Relaxed structures from a DFT study of Au on In's site in In2O3 (Ia-3)

They can include metastable forms and reference structures, such as a clean host or a free molecule. Learned potentials proposed many of the starting structures, and made any amorphous part.

A periodic cell (AuIn63O96), relaxed in r2SCAN:
160
Lattice="-10.1569 0 10.1569 -10.1569 0 -10.1569 0 -10.1569 -10.1569" pbc="T T T"
In -10.49 -10.154 -17.768
O -8.924 -9.035 -16.809
O -11.697 -8.96 -16.335
In -10.132 -7.606 -15.574
In -7.601 -9.803 -15.24
O -13.663 -8.961 -14.121
O -9.01 -8.6 -14.042
O -11.258 -6.66 -14.03
O -6.147 -8.865 -13.795
In -9.807 -10.155 -12.703
In -4.68 -10.128 -12.723
In -12.697 -7.62 -12.699
In -7.626 -7.58 -12.69
In -10.505 -5.073 -12.688
O -11.351 -9.046 -11.736
O -8.997 -6.181 -11.677
O -14.122 -8.599 -11.356
O -8.576 -8.95 -11.293
O -3.956 -8.577 -11.311
O -6.202 -6.658 -11.312
O -11.754 -6.282 -11.268
O -11.281 -3.513 -11.34
In -10.162 -7.611 -10.5
In -12.692 -9.829 -10.176
In -12.703 -4.733 -10.153
In -2.538 -9.813 -10.142
In -7.62 -5.423 -10.142
In -15.236 -7.618 -9.818
In -5.079 -7.618 -9.79
In -10.158 -2.539 -9.809
O -16.798 -8.964 -9.018
O -6.657 -8.958 -9.028
O -11.271 -8.6 -8.977
O -13.675 -6.271 -9.018
O -3.501 -6.278 -9.028
O -8.594 -3.883 -9.031
O -14.125 -3.493 -8.969
O -11.721 -1.196 -9.031
O -1.106 -8.581 -8.937
O -9.052 -6.655 -8.937
O -14.032 -9.048 -8.603
O -3.876 -9.043 -8.56
O -16.44 -6.188 -8.603
O -6.282 -6.193 -8.56
O -11.361 -3.964 -8.578
O -8.954 -1.114 -8.578
In -5.428 -10.153 -7.618
In -17.784 -7.596 -7.64
In -12.688 -7.639 -7.64
In -7.629 -7.615 -7.604
In -2.529 -7.62 -7.604
In -9.825 -5.082 -7.611
In -4.73 -5.083 -7.619
In -14.924 -5.042 -7.645
In -12.697 -2.538 -7.617
In -7.618 -2.541 -7.617
O -11.391 -6.201 -6.652
O -16.449 -3.943 -6.662
O -8.97 -9.042 -6.642
O -1.188 -6.193 -6.642
O -6.276 -3.96 -6.65
O -14.039 -1.119 -6.65
O -16.31 -8.587 -6.302
O -6.202 -8.579 -6.27
O -3.956 -6.656 -6.269
O -14.162 -6.65 -6.302
O -9.043 -3.507 -6.274
O -11.272 -1.572 -6.274
O -11.737 -8.968 -6.217
O -18.735 -6.268 -6.217
O -8.618 -6.276 -6.178
O -13.681 -3.899 -6.204
O -3.502 -3.895 -6.216
O -6.634 -1.18 -6.204
In -10.183 -7.63 -5.417
In -5.072 -2.554 -5.43
In -15.243 -2.525 -5.43
In -7.622 -9.805 -5.077
In -12.714 -5.433 -5.083
In -2.536 -5.431 -5.077
In -17.806 -4.691 -5.076
In -7.627 -4.737 -5.078
In -12.688 -0.342 -5.078
Au -15.236 -7.618 -4.935
In -5.079 -7.618 -4.733
In -10.158 -2.539 -4.734
O -6.652 -6.275 -3.965
O -11.748 -3.892 -3.974
O -1.585 -3.901 -3.961
O -8.567 -1.187 -3.974
O -9.058 -8.576 -3.873
O -11.305 -6.636 -3.886
O -16.348 -3.453 -3.892
O -6.207 -3.516 -3.891
O -14.108 -1.563 -3.89
O -3.967 -1.626 -3.892
O -13.416 -9.143 -3.779
O -17.056 -6.093 -3.779
O -14.168 -6.37 -3.638
O -6.275 -9.037 -3.509
O -3.883 -6.198 -3.508
O -8.972 -3.951 -3.508
O -19.153 -3.911 -3.491
O -11.343 -1.128 -3.508
In -15.634 -5.108 -2.566
In -12.707 -2.553 -2.554
In -7.608 -2.526 -2.554
In -12.689 -7.656 -2.533
In -7.618 -7.616 -2.542
In -10.508 -5.08 -2.546
In -5.422 -5.073 -2.547
In -17.775 -2.53 -2.538
In -2.54 -2.548 -2.538
In -14.893 -0.006 -2.547
O -8.964 -6.19 -1.579
O -14.044 -4.03 -1.632
O -3.888 -3.967 -1.567
O -16.427 -1.112 -1.567
O -6.271 -1.048 -1.632
O -11.318 -9.055 -1.52
O -6.193 -6.637 -1.199
O -11.284 -3.512 -1.207
O -19.191 -1.566 -1.183
O -9.031 -1.566 -1.207
O -8.56 -8.953 -1.111
O -11.738 -6.286 -1.136
O -16.813 -3.878 -1.111
O -6.647 -3.855 -1.124
O -13.667 -1.224 -1.124
O -3.501 -1.2 -1.111
In -15.243 -2.564 -0.368
In -5.072 -2.515 -0.368
In -10.153 -7.625 -0.343
In -7.623 -5.407 -0.019
In -12.705 -4.751 -0.015
In -17.769 -0.346 0.004
In -7.61 -0.329 -0.015
In -10.158 -2.539 0.327
O -8.589 -3.874 1.105
O -11.726 -1.205 1.105
O -9.044 -6.636 1.18
O -14.118 -3.518 1.167
O -16.347 -1.585 1.188
O -6.197 -1.561 1.167
O -11.354 -3.971 1.551
O -8.961 -1.108 1.551
In -9.815 -5.073 2.532
In -12.69 -2.554 2.523
In -7.625 -2.525 2.523
In -15.548 -0.037 2.512
In -10.5 -0.006 2.532
O -14.023 -1.136 3.496
O -9.051 -3.497 3.871
O -11.263 -1.582 3.871
O -6.656 -1.183 3.941
In -12.666 -0.388 5.081
In -10.158 -2.539 5.432
O -8.573 -1.178 6.196
O -11.319 -1.168 6.666
In -9.81 -0.006 7.626
